Relaxed surfaces of RuMn5N2 (Cmmm)

Miller indices refer to the conventional cell with roughly a = 4.0 Å, b = 11.8 Å, c = 4.0 Å. A slab's termination, or an adsorbate's site, needn't be the most stable one. Unless it was free, the lattice is the bulk crystal's, which may come from another functional.

A (010) slab (10 Mn, 4 N and 2 Ru atoms, net moment 7 μB), relaxed in RPBE with the first 8 atoms held:
16
Lattice="3.9348 0 0 0 4.0263 0 0 0 24.2706" pbc="T T F"
N 1.967 0 5.899
Mn 0 0 6.08
Mn 1.967 2.013 6.051
Mn 1.967 0 7.963
Ru 0 2.013 7.961
Mn 0 0 9.734
Mn 1.967 2.013 9.792
N 1.967 0 9.9
Mn 1.967 0 11.927
Mn 0 2.013 11.88
N 1.967 2.013 11.938
Ru 0 0 13.847
Mn 1.967 2.013 13.889
Mn 1.967 0 15.581
Mn 0 2.013 15.558
N 1.967 2.013 15.866

A (010) slab with H added as an adsorbate (1 H, 40 Mn, 16 N and 8 Ru atoms, net moment 26.6 μB), relaxed in RPBE with the first 32 atoms held:
65
Lattice="0 8.0525 0 -7.8697 -4.0263 0 0 0 24.2706" pbc="T T F"
N -5.902 -2.013 5.915
N -5.902 2.013 5.915
N -1.967 2.013 5.915
N -1.967 6.039 5.915
Mn -3.935 -2.013 6.222
Mn -5.902 0 6.199
Mn -1.967 0 6.199
Mn -3.935 2.013 6.222
Mn 0 2.013 6.222
Mn -5.902 4.026 6.199
Mn -1.967 4.026 6.199
Mn 0 6.039 6.222
Mn -5.902 -2.013 7.892
Ru -3.935 0 7.931
Ru 0 0 7.931
Mn -5.902 2.013 7.892
Mn -1.967 2.013 7.892
Ru -3.935 4.026 7.931
Ru 0 4.026 7.931
Mn -1.967 6.039 7.892
Mn -5.902 0 9.847
Mn -1.967 0 9.847
Mn -5.902 4.026 9.847
Mn -1.967 4.026 9.847
N -5.902 -2.013 9.851
Mn -3.935 -2.013 9.9
N -5.902 2.013 9.851
Mn -3.935 2.013 9.9
N -1.967 2.013 9.851
Mn 0 2.013 9.9
N -1.967 6.039 9.851
Mn 0 6.039 9.9
N -5.901 0.002 11.88
N -1.969 -0.002 11.88
N -5.901 4.024 11.88
N -1.969 4.028 11.88
Mn -5.902 -2.013 11.979
Mn -5.891 2.013 11.998
Mn -1.968 2.013 11.979
Mn 0 4.044 12.028
Mn -1.978 6.039 11.998
Mn 0 8.035 12.028
Mn -3.935 0 12.053
Mn -3.935 4.026 12.053
Ru 0 2.013 13.734
Ru -3.946 -2.013 13.827
Mn -5.928 -0.02 13.82
Mn -1.942 0.02 13.82
Ru -3.923 2.013 13.827
Mn -5.928 4.046 13.82
Mn -1.942 4.006 13.82
Ru 0 6.039 13.824
Mn -3.935 0 15.671
Mn -5.95 2.013 15.713
Mn -3.935 4.026 15.671
Mn -1.92 6.039 15.713
Mn -5.94 -2.013 15.783
Mn 0 0.091 15.763
Mn -1.93 2.013 15.783
Mn 0 3.935 15.763
N -5.893 0.008 15.871
N -1.976 -0.008 15.871
N -5.893 4.018 15.871
N -1.976 4.035 15.871
H 0 2.013 16.398

A (010) slab with H added as an adsorbate (1 H, 40 Mn, 16 N and 8 Ru atoms, net moment 29.3 μB), relaxed in RPBE with the first 32 atoms held:
65
Lattice="0 8.0525 0 -7.8697 -4.0263 0 0 0 24.2706" pbc="T T F"
N -5.902 0 5.899
N -1.967 0 5.899
N -5.902 4.026 5.899
N -1.967 4.026 5.899
Mn -5.902 -2.013 6.051
Mn -3.935 0 6.08
Mn 0 0 6.08
Mn -5.902 2.013 6.051
Mn -1.967 2.013 6.051
Mn -3.935 4.026 6.08
Mn 0 4.026 6.08
Mn -1.967 6.039 6.051
Ru -3.935 -2.013 7.961
Mn -5.902 0 7.963
Mn -1.967 0 7.963
Ru -3.935 2.013 7.961
Ru 0 2.013 7.961
Mn -5.902 4.026 7.963
Mn -1.967 4.026 7.963
Ru 0 6.039 7.961
Mn -3.935 0 9.734
Mn 0 0 9.734
Mn -3.935 4.026 9.734
Mn 0 4.026 9.734
Mn -5.902 -2.013 9.792
Mn -5.902 2.013 9.792
Mn -1.967 2.013 9.792
Mn -1.967 6.039 9.792
N -5.902 0 9.9
N -1.967 0 9.9
N -5.902 4.026 9.9
N -1.967 4.026 9.9
N -5.901 -2.012 11.935
Mn -3.935 -2.013 11.888
Mn -5.891 0 11.933
Mn -1.975 0 11.928
N -5.901 2.012 11.935
Mn -3.935 2.013 11.888
N -1.968 2.015 11.935
Mn 0 2.02 11.872
Mn -5.895 4.026 11.928
Mn -1.979 4.026 11.933
N -1.968 6.038 11.935
Mn 0 6.033 11.872
Ru 0 0 13.763
Mn -5.909 -2.016 13.892
Ru -3.932 0 13.877
Mn -5.909 2.016 13.892
Mn -1.961 2.01 13.892
Ru -3.938 4.026 13.877
Ru 0 4.026 13.87
Mn -1.961 6.042 13.892
Mn -3.935 -2.013 15.565
Mn -5.942 0 15.584
Mn -1.911 0 15.612
Mn 0 1.932 15.591
Mn -3.935 2.013 15.565
Mn -5.959 4.026 15.612
Mn -1.928 4.026 15.584
Mn 0 6.121 15.591
N -5.893 -2 15.862
N -5.893 2 15.862
N -1.977 2.026 15.862
N -1.977 6.027 15.862
H 0 0 16.235

A (010) slab with N added as an adsorbate (40 Mn, 17 N and 8 Ru atoms, net moment 25.4 μB), relaxed in RPBE with the first 32 atoms held:
65
Lattice="0 8.0525 0 -7.8697 -4.0263 0 0 0 24.2706" pbc="T T F"
N -5.902 -2.013 5.915
N -5.902 2.013 5.915
N -1.967 2.013 5.915
N -1.967 6.039 5.915
Mn -3.935 -2.013 6.222
Mn -5.902 0 6.199
Mn -1.967 0 6.199
Mn -3.935 2.013 6.222
Mn 0 2.013 6.222
Mn -5.902 4.026 6.199
Mn -1.967 4.026 6.199
Mn 0 6.039 6.222
Mn -5.902 -2.013 7.892
Ru -3.935 0 7.931
Ru 0 0 7.931
Mn -5.902 2.013 7.892
Mn -1.967 2.013 7.892
Ru -3.935 4.026 7.931
Ru 0 4.026 7.931
Mn -1.967 6.039 7.892
Mn -5.902 0 9.847
Mn -1.967 0 9.847
Mn -5.902 4.026 9.847
Mn -1.967 4.026 9.847
N -5.902 -2.013 9.851
Mn -3.935 -2.013 9.9
N -5.902 2.013 9.851
Mn -3.935 2.013 9.9
N -1.967 2.013 9.851
Mn 0 2.013 9.9
N -1.967 6.039 9.851
Mn 0 6.039 9.9
N -5.902 0 11.879
N -1.967 0 11.879
N -5.902 4.026 11.879
N -1.967 4.026 11.879
Mn -5.907 -2.013 11.968
Mn -3.935 0.019 12.033
Mn 0 0 12.037
Mn -5.911 2.013 11.987
Mn -1.959 2.013 11.987
Mn -3.935 4.007 12.033
Mn 0 4.026 12.037
Mn -1.963 6.039 11.968
Ru -7.853 -2.013 13.835
Ru -3.935 -2.013 13.792
Mn -5.886 -0.008 13.817
Mn -1.984 -0.008 13.817
Ru -3.935 2.013 13.841
Mn -5.886 4.035 13.817
Mn -1.984 4.035 13.817
Ru -0.017 6.039 13.835
Mn 0 0 15.658
Mn -5.865 2.013 15.709
Mn -2.004 2.013 15.709
Mn 0 4.026 15.658
Mn -5.884 -2.013 15.811
Mn -3.935 -0.069 15.793
Mn -3.935 4.095 15.793
Mn -1.986 6.039 15.811
N -3.935 -2.013 15.861
N -5.934 0.036 15.869
N -1.936 0.036 15.869
N -5.934 3.99 15.869
N -1.936 3.99 15.869

A (010) slab (40 Mn, 16 N and 8 Ru atoms, net moment 28 μB), relaxed in RPBE with the first 32 atoms held:
64
Lattice="0 8.0525 0 -7.8697 -4.0263 0 0 0 24.2706" pbc="T T F"
N -5.902 -2.013 5.915
N -5.902 2.013 5.915
N -1.967 2.013 5.915
N -1.967 6.039 5.915
Mn -3.935 -2.013 6.222
Mn -5.902 0 6.199
Mn -1.967 0 6.199
Mn -3.935 2.013 6.222
Mn 0 2.013 6.222
Mn -5.902 4.026 6.199
Mn -1.967 4.026 6.199
Mn 0 6.039 6.222
Mn -5.902 -2.013 7.892
Ru -3.935 0 7.931
Ru 0 0 7.931
Mn -5.902 2.013 7.892
Mn -1.967 2.013 7.892
Ru -3.935 4.026 7.931
Ru 0 4.026 7.931
Mn -1.967 6.039 7.892
Mn -5.902 0 9.847
Mn -1.967 0 9.847
Mn -5.902 4.026 9.847
Mn -1.967 4.026 9.847
N -5.902 -2.013 9.851
Mn -3.935 -2.013 9.9
N -5.902 2.013 9.851
Mn -3.935 2.013 9.9
N -1.967 2.013 9.851
Mn 0 2.013 9.9
N -1.967 6.039 9.851
Mn 0 6.039 9.9
N -5.902 0 11.88
N -1.967 0 11.88
N -5.902 4.026 11.88
N -1.967 4.026 11.88
Mn -5.902 -2.013 11.992
Mn -3.935 0.001 12.042
Mn 0 0 12.042
Mn -5.903 2.013 11.99
Mn -1.967 2.013 11.99
Mn -3.935 4.025 12.042
Mn 0 4.026 12.042
Mn -1.968 6.039 11.992
Ru -3.935 -2.013 13.818
Mn -5.903 0.001 13.817
Mn -1.967 0.001 13.817
Ru -3.935 2.013 13.819
Ru 0 2.013 13.821
Mn -5.903 4.026 13.817
Mn -1.967 4.026 13.817
Ru 0 6.039 13.821
Mn -5.901 -2.013 15.733
Mn -3.935 -0.001 15.699
Mn 0 0 15.702
Mn -5.902 2.013 15.733
Mn -1.968 2.013 15.733
Mn -3.935 4.027 15.699
Mn 0 4.026 15.702
Mn -1.968 6.039 15.733
N -5.902 0 15.884
N -1.968 0 15.884
N -5.902 4.026 15.884
N -1.968 4.026 15.884
